Relaxed structures: amorphous Hf77Si23 oxynitride with 5% N

A learned potential made each cell by melting and quenching, and DFT then relaxed it at 0 K.

A cell of the glass, with its volume free (Hf27N4O64Si8), relaxed in r2SCAN+rVV10:
103
Lattice="10.9015 0 0 0 10.9015 0 0 0 10.9015" pbc="T T T"
O 7.46 10.212 0.211
O 1.805 1.419 0.344
O 10.425 9.668 0.366
Hf 1.589 10.202 0.412
O 10.308 5.681 0.72
Hf 5.377 9.828 0.749
N 6.613 3.319 0.921
Si 6.261 4.968 0.9
O 4.345 7.927 1.07
O 7.553 5.833 1.354
O 2.389 6.137 1.431
O 9.246 7.768 1.43
O 3.97 2.514 1.452
O 9.066 0.994 1.565
Hf 8.787 9.868 1.624
Hf 10.87 1.943 1.714
O 1.129 3.683 1.723
Si 9.085 6.156 1.723
O 4.867 5.306 1.757
O 1.67 8.608 1.831
Hf 3.017 4.287 2.119
O 0.888 0.162 2.233
O 4.137 10.808 2.212
O 9.384 3.43 2.292
O 6.686 9.224 2.306
Hf 7.697 2.32 2.407
Si 4.124 1.445 2.675
Hf 3.253 7.469 2.74
O 5.617 1.817 3.24
O 9.471 5.864 3.259
O 9.729 9.743 3.487
O 2.875 2.13 3.552
Hf 0.856 9.442 3.564
O 7.864 0.566 3.682
O 2.917 5.611 3.811
Si 6.4 8.571 3.763
O 4.933 7.886 3.922
O 10.537 1.94 4.108
O 7.582 7.6 4.123
O 2.726 8.904 4.204
O 7.822 3.119 4.341
Hf 9.602 3.999 4.255
O 0.358 7.68 4.44
O 0.698 3.982 4.871
Hf 9.36 7.367 4.899
O 6.155 9.776 4.868
Hf 9.447 0.382 5.013
Hf 6.294 0.945 4.955
Hf 1.59 2.125 5.086
O 0.857 10.864 5.104
O 4.257 0.508 5.381
Hf 4.166 9.389 5.485
Hf 2.078 5.231 5.621
O 9.314 5.485 5.63
O 9.271 9.454 5.909
O 5.763 2.589 6.096
O 2.954 3.553 6.054
O 7.913 1.068 6.207
O 2.989 6.817 6.552
O 2.276 1.335 6.841
O 9.372 3.423 7.026
O 8.812 7.389 6.999
O 5.117 8.288 6.95
O 10.435 1.059 7.087
O 0.675 5.859 7.121
O 2.785 9.502 7.138
Hf 4.242 1.822 7.203
Hf 7.456 2.806 7.212
Hf 1.053 10.653 7.183
Si 9.355 8.854 7.447
O 5.158 5.604 7.503
Si 4.331 6.979 7.484
O 0.129 8.856 7.552
Hf 9.558 5.549 7.685
N 5.365 0.228 7.9
O 7.546 4.841 8.097
Hf 1.516 7.372 8.265
O 8.548 9.734 8.485
O 5.663 3.247 8.569
Hf 10.098 2.41 8.712
Si 6.03 4.891 8.677
O 8.1 1.772 8.847
Hf 4.183 9.58 8.754
N 3.62 7.415 8.945
O 1.263 2.957 9.027
O 10.118 7.124 9.125
O 1.307 0.294 9.156
O 3.564 1.878 9.214
O 10.159 4.401 9.219
Hf 7.035 10.838 9.208
Si 2.034 1.681 9.659
O 5.827 9.141 9.729
O 1.507 6.115 9.903
O 1.41 8.628 9.937
N 5.621 5.376 10.227
Hf 5.025 2.706 10.618
Hf 0.773 4.342 10.648
O 3.517 10.121 10.561
O 5.665 0.869 10.717
Hf 3.684 6.3 10.718
O 10.407 2.504 10.756
O 3.076 4.242 10.825
Hf 10.816 7.618 10.863

A cell of the glass, with its volume free (Hf25N2O63Si8), relaxed in r2SCAN+rVV10:
98
Lattice="10.8033 0 0 0 10.8033 0 0 0 10.8033" pbc="T T T"
O 4.833 7.405 0.131
Hf 5.833 9.191 0.12
O 0.696 7.674 0.15
O 0.739 1.457 0.347
Si 3.589 3.726 0.518
O 1.994 4.122 0.557
O 5.903 0.162 0.949
N 3.379 9.646 0.891
O 7.576 2.149 1.203
N 7.142 5.293 1.187
O 3.609 2.234 1.275
Hf 0.255 3.308 1.308
O 4.407 4.793 1.351
O 9.469 7.803 1.671
O 6.695 8.259 1.733
Hf 5.49 6.391 1.876
Si 6.689 0.985 2.041
O 0.133 5.315 1.998
O 2.567 7.28 1.952
Hf 0.603 7.22 2.31
O 9.332 3.433 2.439
O 9.87 10.219 2.626
Hf 7.388 3.886 2.729
Si 4.14 1.855 2.815
O 5.782 2.165 2.752
Hf 8.238 9.03 2.803
Hf 3.307 9.189 2.965
O 7.376 0.045 3.105
O 3.905 0.317 3.217
O 4.732 7.738 3.259
O 1.269 9.062 3.262
O 0.926 3.288 3.449
O 5.786 5.317 3.733
O 1.067 0.733 3.836
Si 0.171 10.181 3.779
O 3.681 2.924 3.904
Hf 10.251 4.765 3.931
O 8.347 5.306 3.952
O 0.407 6.547 4.283
O 8.355 8.134 4.506
Si 0.748 2.12 4.579
O 7.364 3.107 4.77
O 2.824 5.613 5.019
O 10.019 2.201 5.072
Hf 4.462 6.852 5.077
O 3.39 8.566 5.126
O 10.324 9.814 5.206
Hf 7.015 5.026 5.532
Hf 3.489 3.739 5.669
O 6.363 7.15 5.726
O 1.807 2.419 5.802
O 10.484 4.785 5.992
Si 7.848 7.762 5.985
Hf 1.19 6.084 6.278
Hf 8.463 2.19 6.376
O 5.076 4.92 6.351
O 1.735 10.478 6.472
O 8.482 6.369 6.618
O 1.169 7.974 6.935
O 7.986 8.975 7.003
O 4.187 2.417 7.055
O 7.652 3.959 7.104
Hf 3.084 8.938 7.127
Hf 0.016 9.731 7.122
O 4.124 7.195 7.249
O 4.103 10.64 7.18
O 7.106 0.977 7.284
O 2.564 4.77 7.356
O 9.575 0.532 7.521
Hf 2.472 1.252 7.45
O 9.723 2.984 7.803
Hf 9.3 4.933 7.952
Hf 5.332 1.087 8.234
O 0.313 5.736 8.275
Hf 4.401 5.481 8.368
O 1.455 2.672 8.517
Hf 8.05 10.199 8.575
O 0.987 0.207 8.793
O 9.872 9.038 8.859
O 6.027 10.114 9.071
Hf 10.54 1.764 9.215
O 2.67 9.15 9.198
O 3.518 1.092 9.337
Hf 1.608 4.509 9.294
O 6.161 5.544 9.298
O 2.841 6.217 9.475
O 3.78 3.876 9.69
O 8.659 6.136 9.698
O 8.579 1.153 9.849
O 6.045 2.135 9.784
O 8.019 3.765 9.915
O 10.58 3.742 10.184
Si 7.372 5.229 10.342
Si 7.509 2.28 10.353
Hf 9.534 7.83 10.425
O 7.877 9.048 10.366
Hf 2.324 0.116 10.472
Hf 2.769 7.793 10.755

A cell of the glass, with its volume free (Hf27N4O64Si8), relaxed in r2SCAN+rVV10:
103
Lattice="10.9259 0 0 0 10.9259 0 0 0 10.9259" pbc="T T T"
O 8.603 10.68 0.046
Hf 4.237 1.861 0.115
Hf 2.358 10.014 0.113
O 0.364 10.275 0.062
O 6.122 9.211 0.292
O 4.644 6.618 0.386
O 2.252 7.893 0.401
O 6.067 1.814 0.738
O 8.196 7.335 0.808
O 9.856 2.476 0.989
O 4.103 10.79 0.977
Hf 7.923 1.441 1.051
O 6.863 5.026 1.219
O 9.535 5.081 1.193
Hf 0.664 6.401 1.234
Si 3.439 7.135 1.267
O 3.009 2.179 1.642
Si 8.136 5.947 1.592
O 2.527 5.981 1.971
Hf 5.498 9.783 2.04
O 1.826 10.13 2.132
O 4.021 8.242 2.328
O 7.24 10.876 2.369
O 0.23 7.942 2.611
O 8.072 2.742 2.69
Hf 9.959 3.643 2.671
O 0.976 3.075 3.035
Si 0.63 9.531 2.972
Si 2.47 2.377 3.085
O 0.129 5.496 3.16
O 8.282 5.945 3.197
O 6.932 8.455 3.156
O 10.144 10.281 3.19
O 3.309 3.674 3.783
Hf 8.275 9.887 3.835
O 5.538 1.992 4.115
O 4.743 10.078 4.133
O 2.451 1.293 4.323
Hf 1.605 4.708 4.375
Hf 3.601 8.367 4.447
Hf 6.93 6.845 4.455
O 1.248 9.12 4.513
Hf 7.613 2.784 4.642
O 9.495 3.485 4.641
O 4.974 7.014 4.573
O 6.496 4.619 4.731
Hf 10.891 7.192 4.657
O 7.843 0.79 4.772
O 2.253 6.593 4.773
O 9.051 7.981 4.895
Hf 4.847 3.596 5.142
Hf 5.865 0.32 5.389
O 7.081 9.539 5.538
O 0.004 5.441 5.649
Si 2.242 1.879 5.868
N 1.363 3.283 5.86
O 6.267 2.435 6.349
O 3.74 2.203 6.535
Hf 10.366 3.67 6.525
O 3.794 4.812 6.48
O 7.05 6.956 6.477
N 3.315 8.516 6.508
O 10.161 1.726 6.579
O 0.688 7.607 6.622
Hf 1.173 9.593 6.652
N 10.019 9.955 6.728
O 1.963 0.571 6.844
Hf 2.692 6.575 6.94
Hf 8.323 8.731 6.918
O 5.02 10.507 7.04
O 8.336 3.873 7.21
Si 9.597 0.52 7.446
O 7.974 0.705 7.652
O 9.221 7.019 7.828
Hf 7.668 5.678 7.95
Hf 4.933 8.499 8.048
Hf 3.658 0.472 8.222
Hf 7.02 2.332 8.28
Hf 4.179 3.693 8.297
O 4.106 6.68 8.315
O 6.945 9.117 8.324
O 6.087 4.403 8.47
O 1.401 6.007 8.546
O 10.678 3.976 8.628
O 1.288 9.207 8.612
O 2.296 3.526 8.806
Hf 0.01 7.663 8.757
N 5.03 1.847 8.882
O 10.227 0.676 8.967
Si 1.18 4.551 9.263
O 6.549 6.941 9.338
O 3.905 9.615 9.279
O 9.479 9.09 9.353
O 8.237 5.136 9.815
O 2.692 0.848 9.976
O 8.095 2.472 10.023
Si 9.986 10.483 10.119
Hf 7.604 8.537 10.253
Hf 9.573 3.828 10.378
O 4.395 3.933 10.388
Hf 5.857 5.347 10.495
O 10.719 7.056 10.56
O 0.785 4.61 10.833

A cell of the glass, with its volume free (Hf27N4O64Si8), relaxed in r2SCAN+rVV10:
103
Lattice="10.8828 0 0 0 10.8828 0 0 0 10.8828" pbc="T T T"
O 5.065 7.712 0.043
N 7.431 5.252 0.332
Hf 0.654 6.573 0.84
Hf 6.939 7.302 0.881
O 7.931 9.157 1.017
Si 0.44 2.208 1.094
Hf 9.899 10.041 1.136
O 2.649 6.923 1.17
O 6.89 2.451 1.271
O 0.624 0.584 1.351
O 8.524 0.61 1.401
O 4.495 10.494 1.399
Hf 6.202 4.31 1.605
O 10.525 8.15 1.567
Hf 6.61 10.635 1.618
Hf 3.839 8.488 1.774
O 1.763 2.767 1.876
O 10.06 2.768 1.886
Hf 2.82 0.855 1.954
O 5.519 6.169 2.104
O 10.65 5.479 2.295
O 8.369 6.875 2.421
O 5.887 8.746 2.413
O 2.409 9.764 2.576
Hf 8.399 2.169 2.709
Si 9.175 5.467 2.929
N 8.022 4.239 2.979
O 4.026 1.988 3.104
O 3.038 4.755 3.072
O 6.594 0.896 3.323
O 10.12 10.046 3.466
O 5.674 4.025 3.724
Hf 9.576 8.007 3.713
Hf 4.527 5.663 3.823
O 3.872 7.682 3.767
O 1.817 1.093 3.883
Hf 1.993 3.289 3.918
O 0.752 7.948 3.922
Hf 1.229 10.088 4.206
O 7.819 9.182 4.353
O 8.911 1.526 4.47
Hf 5.885 8.687 4.464
Hf 5.192 1.606 4.641
N 9.272 5.962 4.601
O 1.282 5.149 4.771
O 4.875 10.396 4.837
Hf 7.347 4.73 4.911
O 6.192 6.436 5.059
Hf 2.074 7.033 5.066
O 0.229 2.982 5.277
Hf 9.018 10.713 5.339
O 3.307 3.117 5.511
O 0.197 0.228 5.707
O 6.539 2.873 5.692
O 2.397 9.113 5.655
O 3.718 5.98 5.795
O 9.79 8.684 5.752
Hf 10.558 4.914 5.982
O 7.247 0.323 6.427
Si 0.203 1.734 6.389
O 5.374 8.541 6.429
O 8.601 4.189 6.452
O 0.656 6.812 6.526
O 4.058 1.097 6.591
Hf 3.878 9.902 6.842
Si 3.038 2.338 6.933
O 9.592 1.56 7.018
Si 10.55 8.005 7.01
Hf 5.018 6.706 7.137
Hf 7.829 2.497 7.237
N 1.462 2.099 7.444
O 0.447 9.16 7.726
O 6.966 6.627 7.754
O 10.846 4.541 7.937
O 9.447 7.17 7.898
Si 6.964 10.621 7.941
O 7.826 9.26 8.043
O 3.645 7.816 8.14
O 3.431 3.255 8.318
O 5.415 10.38 8.32
O 5.95 3.021 8.385
Si 7.972 7.706 8.38
O 2.839 10.464 8.505
O 7.63 0.966 8.764
O 4.724 5.499 8.822
Hf 1.289 3.664 9.068
Si 4.751 3.901 9.088
O 8.345 3.376 9.165
Hf 1.286 9.453 9.453
Hf 8.758 5.285 9.698
O 1.251 7.506 9.893
O 2.378 5.088 9.976
Hf 3.294 6.899 9.981
O 8.051 7.366 9.951
Hf 4.183 10.694 10.124
Hf 6.883 2.296 10.166
O 10.492 10.075 10.193
O 0.409 2.579 10.415
O 10.45 5.383 10.531
O 5.131 3.548 10.643
O 6.099 0.473 10.653
O 2.988 9.146 10.722
O 3.087 1.223 10.817

A cell of the glass, with its volume free (Hf26N2O63Si7), relaxed in r2SCAN+rVV10:
98
Lattice="10.5772 0 0 0 10.5772 0 0 0 10.5772" pbc="T T T"
Si 3.246 9.558 0.004
Hf 4.234 2.64 0.155
O 9.616 4.102 0.213
Hf 0.997 3.332 0.335
O 1.365 5.722 0.293
O 4.361 7.036 0.285
Hf 0.156 10.174 0.326
Si 9.202 5.649 0.562
Hf 5.822 5.665 0.574
O 7.348 8.63 0.706
O 10.375 1.673 0.759
O 7.397 2.079 0.895
O 2.48 2.403 1.292
O 7.749 5.617 1.331
O 5.292 3.819 1.545
O 3.62 9.453 1.573
O 4.669 1.346 1.726
Si 1.356 5.761 1.95
O 10.031 6.21 1.868
O 9.212 10.041 1.869
Si 7.741 9.309 2.101
O 1.137 10.38 2.089
Hf 3.839 7.439 2.245
O 0.922 4.205 2.298
O 3.045 5.538 2.322
O 5.488 6.277 2.489
Hf 2.815 0.83 2.57
Hf 6.464 1.777 2.608
O 6.695 10.384 2.673
O 1.488 7.271 2.758
O 7.93 8.107 3.186
Hf 10.051 0.72 3.34
Hf 8.322 5.968 3.369
Hf 4.741 4.485 3.47
O 8.363 1.847 3.635
O 1.182 1.749 3.669
O 7.06 4.442 3.831
O 4.447 8.317 3.885
O 3.069 3.441 4.105
O 9.597 4.575 4.079
O 5.393 2.584 4.214
O 3.557 0.434 4.418
Hf 0.952 3.738 4.41
Si 0.957 7.117 4.352
O 9.917 7.203 4.55
O 9.582 10.002 4.694
O 1.459 5.682 4.83
O 1.7 8.387 5.028
Hf 8.299 3.357 5.145
O 4.772 5.68 5.053
O 7.276 6.737 5.199
Hf 8.442 8.494 5.221
Hf 4.786 9.528 5.298
O 6.848 9.79 5.365
Hf 3.761 2.225 5.603
O 10.187 2.538 5.572
Si 5.851 6.438 5.948
O 1.796 3.398 6.347
O 5.139 0.788 6.449
Si 1.789 9.133 6.444
O 0.854 10.47 6.459
O 7.031 2.476 6.567
O 5.285 7.857 6.592
O 8.538 4.676 6.694
O 3.325 9.427 6.818
Hf 7.205 0.458 6.918
O 4.316 3.637 6.965
Hf 0.715 1.835 7.237
O 9.156 0.932 7.346
O 2.786 1.4 7.35
O 8.486 8.717 7.331
O 5.966 5.653 7.378
O 0.935 8.278 7.55
Hf 2.683 4.541 7.892
Hf 6.084 3.699 7.998
Hf 10.099 9.838 8.006
O 0.73 5.306 8.111
Hf 4.296 0.334 8.297
Hf 9.4 4.666 8.414
N 2.967 6.459 8.427
O 6.339 10.061 8.379
Hf 4.758 7.254 8.615
O 10.501 2.889 8.829
O 5.238 1.992 9.031
O 7.814 3.427 9.034
O 0.739 0.419 9.088
Hf 1.071 7.004 9.235
O 4.185 9.07 9.331
O 6.546 6.878 9.538
Hf 7.976 8.291 9.468
O 2.576 3.467 9.585
N 9.177 6.38 9.613
O 5.07 4.462 9.66
O 10.105 8.57 9.701
O 8.783 10.529 9.73
Hf 8.733 1.972 10.116
O 3.283 0.57 10.15
O 1.822 8.778 10.418

A cell of the glass, with its volume free (Hf26N4O62Si8), relaxed in r2SCAN+rVV10:
100
Lattice="10.6223 0 0 0 10.6223 0 0 0 10.6223" pbc="T T T"
O 3.984 8.592 0.147
Hf 7.691 8.079 0.235
Si 2.535 1.719 0.424
O 4.068 5.903 0.482
Hf 0.303 6.586 0.499
Si 7.094 4.779 0.647
O 9.337 0.65 0.832
O 5.866 3.718 0.781
Hf 2.249 9.427 0.885
O 1.06 1.923 1.004
O 8.961 6.675 1.006
O 3.455 2.94 1.176
O 1.969 7.413 1.321
O 3.283 0.59 1.592
Hf 5.175 1.954 1.806
O 5.92 8.183 1.825
O 6.983 1.1 2.11
Hf 4.011 7.211 2.071
O 7.382 5.111 2.306
O 8.274 8.64 2.27
O 0.791 9.769 2.312
Hf 10.465 1.215 2.364
O 0.213 6.379 2.55
N 3.226 8.925 2.821
O 9.322 2.724 3.102
Si 6.863 8.554 3.09
Hf 9.001 6.729 3.174
O 5.45 3.46 3.264
O 5.108 6.111 3.348
Si 6.12 4.899 3.404
Hf 1.321 7.955 3.44
Si 7.637 0.636 3.492
O 4.408 1.446 3.694
O 2.6 6.367 3.731
Hf 2.921 0.07 3.755
O 9.177 0.128 3.781
O 1.257 1.331 3.902
O 6.645 9.948 3.909
O 2.566 3.685 4.208
O 7.114 7.383 4.172
O 9.255 5.309 4.615
O 7.198 1.613 4.715
Hf 8.408 3.396 4.704
N 10.126 7.904 4.652
O 6.718 4.799 4.924
Si 2.636 5.209 4.895
O 1.705 9.321 5.05
Hf 4.37 2.906 5.168
O 4.247 10.227 5.306
Hf 1.102 2.734 5.476
Hf 10.121 9.958 5.541
O 4.153 4.932 5.599
O 3.959 7.433 5.748
Hf 5.766 6.67 5.828
N 1.27 5.108 5.926
Hf 6.147 0.071 5.967
N 9.675 2.701 5.978
Hf 10.045 6.416 6.145
O 2.869 2.158 6.303
O 8.228 10.187 6.291
O 0.677 0.746 6.398
O 6.164 8.63 6.463
O 5.568 2.001 6.571
Hf 3.204 9.05 6.55
O 8.081 6.769 6.745
O 9.879 8.77 7.391
O 7.617 3.58 7.591
O 0.988 3.047 7.734
O 0.932 7.004 7.727
O 3.73 0.2 7.771
O 5.892 6.218 7.835
Hf 7.751 8.748 7.788
O 9.782 4.973 7.882
O 1.601 9.544 7.887
O 6.333 0.015 8.041
Hf 9.544 2.867 7.954
Hf 1.879 1.091 8.08
Hf 1.445 5.014 8.117
O 3.885 8.327 8.303
Si 0.546 8.45 8.374
Hf 6.32 2.15 8.481
Hf 7.74 5.472 8.479
O 3.299 5.445 8.711
O 5.377 3.797 8.904
O 10.48 1.011 8.98
O 8.183 1.694 9.194
O 8.519 7.268 9.169
Hf 4.702 10.068 9.345
Hf 4.703 6.929 9.38
O 2.684 2.563 9.545
O 6.211 8.522 9.455
O 8.491 9.708 9.652
Si 9.171 0.564 9.883
O 2.473 0.255 10.032
O 0.546 8.373 10.01
O 0.9 5.109 10.075
Hf 3.971 4.078 10.192
O 8.229 4.347 10.224
O 5.301 1.201 10.265
O 6.567 6.173 10.497
